Relaxed surfaces of Ni6Ga2Zn3Ir (P1)

Miller indices refer to the conventional cell with roughly a = 5.0 Å, b = 5.3 Å, c = 6.3 Å, alpha = 89.8°, beta = 83.5°, gamma = 122.0°. A slab's termination, or an adsorbate's site, needn't be the most stable one. Unless it was free, the lattice is the bulk crystal's, which may come from another functional.

A (001) slab (4 Ga, 2 Ir, 12 Ni and 6 Zn atoms), relaxed in r2SCAN with the first 8 atoms held:
24
Lattice="5.0279 0 0 2.1299 4.5585 0 0 0 24.691" pbc="T T F"
Zn 2.205 1.462 11.266
Ir 4.73 1.455 11.293
Zn 5.787 3.744 11.311
Ni 3.251 3.765 11.318
Ni 2.726 0.198 13.373
Ni 1.2 2.484 13.431
Zn 3.674 2.475 13.394
Ga 0.232 0.2 13.456
Zn 2.861 1.898 7.054
Ga 6.527 4.206 7.133
Ni 5.382 1.933 7.328
Ni 4.003 4.163 7.261
Ni 0.781 0.506 9.21
Ni 3.296 0.556 9.169
Ni 1.784 2.817 9.214
Ga 4.262 2.876 9.254
Ni 1.597 1.049 15.39
Ni 4.08 1.088 15.429
Ga 5.11 3.449 15.39
Ni 2.576 3.331 15.482
Ir 5.547 2.032 17.366
Ni 4.082 4.29 17.398
Zn 3.024 1.991 17.648
Zn 6.622 4.315 17.711

A (201) slab (10 Ga, 5 Ir, 30 Ni and 15 Zn atoms), relaxed in r2SCAN with the first 12 atoms held:
60
Lattice="5.4017 0 0 -2.6447 12.6455 0 0 0 22.8807" pbc="T T F"
Ni 1.314 1.141 11.33
Ni 4.033 1.189 11.399
Zn 2.639 3.245 11.424
Ni 1.324 5.347 11.369
Ir 4.067 5.373 11.373
Ni 0.061 7.508 11.386
Ga 2.624 7.482 11.371
Zn 0.032 11.721 11.362
Zn 2.732 11.678 11.374
Ni -1.369 9.539 11.469
Ni 1.378 9.606 11.518
Ga 0.009 3.206 11.551
Zn -0.046 2.521 7.051
Ga -0.054 6.777 7.107
Zn 0.073 10.981 7.065
Zn 2.685 10.957 7.078
Ga 2.69 2.488 7.223
Ir 1.362 4.649 7.266
Ni 4.026 4.62 7.286
Ni 2.747 6.791 7.336
Ni 1.329 0.468 7.387
Ni 4.031 0.45 7.366
Ni 1.334 8.832 7.413
Ni -1.301 8.869 7.465
Ir -1.308 11.293 9.237
Ga -0.083 0.801 9.338
Ni 1.309 2.826 9.331
Zn -0.001 4.975 9.296
Zn 2.699 5.007 9.301
Ni -1.33 7.12 9.339
Ni 1.326 7.082 9.282
Ni 1.357 11.282 9.258
Ni 2.723 0.808 9.352
Ni 4.048 2.88 9.381
Zn 2.67 9.19 9.38
Ga 0.041 9.161 9.483
Ni 0.03 1.543 13.444
Ga 2.601 1.51 13.391
Ni -1.342 7.834 13.425
Ni 4.02 3.588 13.542
Zn 0.003 5.744 13.456
Zn 2.706 5.712 13.46
Ni 1.335 7.867 13.498
Zn -0.028 9.921 13.463
Ga 2.728 9.88 13.538
Ni -1.344 12.057 13.505
Ir 1.393 12.087 13.537
Ni 1.348 3.637 13.58
Ni 3.974 1.842 15.348
Ni 1.373 1.866 15.412
Ni 4.037 6.047 15.491
Ir 1.371 6.061 15.507
Ni 2.74 8.162 15.472
Ni 1.345 10.222 15.468
Ni -1.343 10.264 15.473
Zn -0.046 3.898 15.685
Ga -0.052 8.157 15.692
Zn -0.01 12.368 15.732
Zn 2.777 12.461 15.673
Ga 2.693 3.907 15.765

A (-221) slab (10 Ga, 5 Ir, 30 Ni and 15 Zn atoms), relaxed in r2SCAN with the first 12 atoms held:
60
Lattice="5.0315 0 0 -1.2688 13.6 0 0 0 22.786" pbc="T T F"
Ga 3.606 0.898 11.322
Ni 0.383 7.721 11.349
Ni 1.073 0.912 11.415
Zn -0.007 3.212 11.383
Ir 2.503 3.201 11.401
Ni 4.069 5.528 11.375
Ga 1.59 5.588 11.446
Ni 2.914 7.728 11.448
Zn -0.646 9.971 11.4
Ni 1.885 10.007 11.354
Zn 0.894 12.282 11.359
Ni 3.462 12.305 11.464
Zn 2.906 1.379 7.035
Ga 4.517 3.729 7.129
Zn 2.167 8.06 7.097
Zn 3.849 10.417 7.1
Ga 0.208 12.66 7.161
Ir 0.377 1.345 7.286
Ni 1.949 3.663 7.336
Ni -0.288 8.072 7.322
Ni 0.855 5.881 7.359
Ni 3.355 5.878 7.358
Ni 1.342 10.489 7.433
Ni 2.719 12.703 7.358
Ni 3.96 2.263 9.24
Ni 2.497 0.004 9.278
Zn 1.451 2.238 9.321
Zn 3.008 4.529 9.303
Ga -0.608 6.766 9.325
Ni 1.885 6.802 9.334
Zn 0.798 9.078 9.322
Ir 3.294 9.081 9.26
Ni -0.147 11.401 9.33
Ni 0.008 0.016 9.376
Ni 0.514 4.57 9.379
Ga 2.428 11.466 9.39
Ni 4.585 1.837 13.445
Zn 0.031 6.414 13.413
Ga 1.5 8.626 13.35
Zn 2.955 10.954 13.437
Ni 2.073 1.853 13.494
Ni 1.085 4.143 13.465
Zn 3.572 4.122 13.466
Ni 4.003 8.623 13.476
Ir 0.453 10.943 13.528
Ni 1.953 13.248 13.471
Ga -0.565 13.306 13.497
Ni 2.6 6.426 13.558
Ni 3.169 2.763 15.43
Ni 1.111 7.389 15.414
Ni 2.44 9.57 15.359
Ni -1.066 11.886 15.449
Ni 1.681 0.554 15.479
Ga 0.67 2.775 15.546
Ir -0.385 5.103 15.495
Ni -0.09 9.577 15.501
Zn 4.162 0.507 15.67
Zn 2.13 5.086 15.73
Ga 3.649 7.463 15.7
Zn 1.452 11.855 15.736

A (02-1) slab (10 Ga, 5 Ir, 30 Ni and 15 Zn atoms), relaxed in r2SCAN with the first 12 atoms held:
60
Lattice="5.0279 0 0 1.3264 13.6418 0 0 0 22.7115" pbc="T T F"
Ni 1.68 2.624 11.34
Zn 4.215 2.639 11.323
Ni 5.226 4.923 11.321
Ir 2.373 9.481 11.321
Zn 4.876 9.502 11.338
Ni 3.466 11.785 11.312
Ga 0.79 0.267 11.362
Ni 3.284 0.343 11.394
Ga 2.712 4.899 11.399
Zn 1.316 7.146 11.384
Ni 3.871 7.109 11.376
Ni 5.964 11.765 11.359
Zn 2.072 4.53 7.042
Zn 2.702 11.374 7.006
Ga 3.761 2.121 7.12
Zn 4.221 9.05 7.053
Ga 5.622 6.757 7.195
Ni 4.603 4.526 7.262
Ni 3.124 6.778 7.3
Ni 1.721 8.984 7.332
Ir 5.221 11.391 7.279
Ni 1.376 13.639 7.276
Ni 3.864 13.623 7.327
Ni 1.188 2.212 7.353
Ir 3.151 3.597 9.208
Ni 3.77 10.368 9.213
Ni 2.345 12.654 9.25
Ni 4.677 1.231 9.328
Zn 2.137 1.265 9.339
Zn 0.637 3.616 9.28
Ni 1.706 5.867 9.288
Ni 4.251 5.885 9.271
Ga 2.895 8.037 9.291
Ni 5.362 8.085 9.311
Zn 1.294 10.398 9.263
Ga 4.851 12.666 9.365
Ir 0.279 1.712 13.434
Zn 2.775 1.725 13.392
Ni 1.32 4.036 13.367
Ni 3.822 4.016 13.426
Ga 4.96 6.161 13.408
Ni 0.929 8.492 13.442
Zn 3.429 8.51 13.383
Ga 1.938 10.782 13.428
Ni 4.458 10.833 13.395
Zn 5.541 13.028 13.437
Ni 2.446 6.231 13.498
Ni 3.082 13.011 13.464
Ni 2.35 3.064 15.339
Ni 3.852 0.728 15.431
Ni 0.903 5.3 15.417
Ir 4.515 7.598 15.397
Ni 3.079 9.917 15.38
Ni 5.578 9.9 15.39
Ni 1.699 12.119 15.404
Zn 1.381 0.735 15.616
Ga 4.872 3.085 15.559
Ga 4.242 12.045 15.62
Zn 3.372 5.297 15.668
Zn 1.982 7.669 15.695
